Relaxed crystal structures

InAl3Sb4 (I-42m), relaxed in r2SCAN+rVV10:
{"group": "I-42m", "cell": {"a": 6.253, "c": 12.443}, "sites": [["In", "2a", 0, 0, 0], ["Al", "2b", 0, 0, 0.5], ["Al", "4d", 0, 0.5, 0.25], ["Sb", "8i", 0.2604, 0.2604, 0.1292]]}

LiIn2SbSe2 (I-4m2), relaxed in r2SCAN+rVV10:
{"group": "I-4m2", "cell": {"a": 4.383, "c": 17.87}, "sites": [["Li", "2a", 0, 0, 0], ["In", "4e", 0, 0, 0.3451], ["Sb", "2d", 0, 0.5, 0.75], ["Se", "4f", 0, 0.5, 0.0717]]}

Ga2Al2SbAs3 (Fmm2), relaxed in r2SCAN+rVV10:
{"group": "Fmm2", "cell": {"a": 8.173, "b": 8.175, "c": 11.53}, "sites": [["Sb", "4a", 0, 0, 0], ["As", "4a", 0, 0, 0.5007], ["As", "8b", 0.25, 0.25, 0.2505], ["Ga", "8d", 0.2615, 0, 0.1295], ["Al", "8c", 0, 0.2632, 0.8705]]}

Al5SbAs4 (Imm2), relaxed in r2SCAN+rVV10:
{"group": "Imm2", "cell": {"a": 4.073, "b": 20.39, "c": 5.756}, "sites": [["Sb", "2a", 0, 0, 0.995], ["As", "4d", 0, 0.3964, -0.003], ["As", "4d", 0, 0.2032, -0.0042], ["Al", "2b", 0, 0.5, 0.7768], ["Al", "4d", 0, 0.1072, 0.7388], ["Al", "4d", 0, 0.3, 0.7396]]}

Ga3Al2SbAs4 (Cm), relaxed in r2SCAN:
{"group": "Cm", "cell": {"a": 13.513, "b": 4.083, "c": 9.981, "beta": 119.63}, "sites": [["Sb", "2a", 0, 0, 0], ["As", "2a", 0.1959, 0, 0.7961], ["As", "2a", 0.3957, 0, 0.5904], ["As", "2a", 0.6019, 0, 0.4089], ["As", "2a", 0.8026, 0, 0.2031], ["Ga", "2a", 0.2104, 0, 0.052], ["Ga", "2a", 0.3893, 0, 0.8325], ["Al", "2a", 0.5972, 0, 0.6526], ["Al", "2a", 0.797, 0, 0.4468], ["Ga", "2a", 0.0021, 0, 0.2647]]}

Ga3Al2SbAs4 (Cm), relaxed in r2SCAN+rVV10:
{"group": "Cm", "cell": {"a": 13.469, "b": 4.069, "c": 9.948, "beta": 119.63}, "sites": [["Sb", "2a", 0, 0, 0], ["As", "2a", 0.1958, 0, 0.7961], ["As", "2a", 0.3954, 0, 0.5901], ["As", "2a", 0.6016, 0, 0.4087], ["As", "2a", 0.8024, 0, 0.2028], ["Ga", "2a", 0.2104, 0, 0.0519], ["Ga", "2a", 0.3892, 0, 0.8323], ["Al", "2a", 0.597, 0, 0.6526], ["Al", "2a", 0.7967, 0, 0.4465], ["Ga", "2a", 0.0019, 0, 0.2646]]}
